CsRb3Pt2Bi2Sb2 (Amm2)

This crystal was modelled from Cs2PtBi2 (Cmcm; itself a constructed crystal) by replacing 75% of the Cs by Rb in an ordered pattern, then making a 1 + 1 superlattice of Bi and Sb (100) planes (on the ordered crystal's own axes).

How was it computed?
Structure relaxed by HSE06 in the program VASP. Relaxed separately: r2SCAN (VASP).

Computing times, on virtual CPUs of a shared Intel Xeon server
Method | k-points | One run
HSE06 (VASP) | 3×3×3 | 14 min on 16 CPUs
r2SCAN (VASP) | 4×4×4 | 5.1 min on 2 CPUs
mBJ (VASP) | 4×4×4 | 29 min on 2 CPUs
LMBJ (VASP) | 4×4×4 | 28 min on 2 CPUs
PBE0 (VASP) | 2×2×2 | 3.5 min on 8 CPUs
One run is the wall time to compute the 10-atom cell from scratch, at fixed geometry with those k-points, plus any analysis of its bands, orbitals and charges, which differs between methods. Semilocal runs correct the energies, forces and stresses of HSE06 (VASP) for a coarse k-mesh, and a single run's time leaves them out.

Spin-orbit coupling is left out of the properties listed below, though the crystal holds Bi, Pt and Sb. The HSE06 k-mesh is coarse, which can put its gap about 0.05 eV off.

What does the calculation predict?
Property | Method and value
Band gap (eV) | HSE06 gives 0.97, r2SCAN gives 0.68
Formation energy (eV/atom) | HSE06 gives −0.524, r2SCAN gives −0.534
Volume per atom (Å³) | HSE06 gives 38.37, r2SCAN gives 38.07
Harmonic-mean electron mass (m_e) | r2SCAN gives 0.242

PBE0 typically makes a semiconductor's gap 0.5 eV too wide. The hybrid PBE0 in the program VASP disagrees on the band gap, giving 1.66 eV. PBEsol in the program VASP disagrees on the band gap, giving 0.34 eV.

What is known of its stability?
At 0 K, the machine-learned potential PET-OMat-S finds a vibration that is very soft or unstable.

Where are the atoms?
The crystal is orthorhombic (Amm2). Its primitive cell in JSON:
{"lattice_angstrom": [[0.0, 0.0, -6.9619], [3.3693, -6.7867, 0.0], [-4.8306, -6.6278, 0.0]], "species": ["Rb", "Rb", "Rb", "Cs", "Pt", "Pt", "Sb", "Sb", "Bi", "Bi"], "fractional": [[0.25, 0.8021, 0.3959], [0.75, 0.1929, 0.6143], [0.75, 0.607, 0.786], [0.25, 0.3942, 0.2115], [0.0049, 0.0012, 0.9977], [0.4951, 0.0012, 0.9977], [0.25, 0.2868, 0.7955], [0.25, 0.9177, 0.7955], [0.75, 0.7033, 0.203], [0.75, 0.0937, 0.203]]}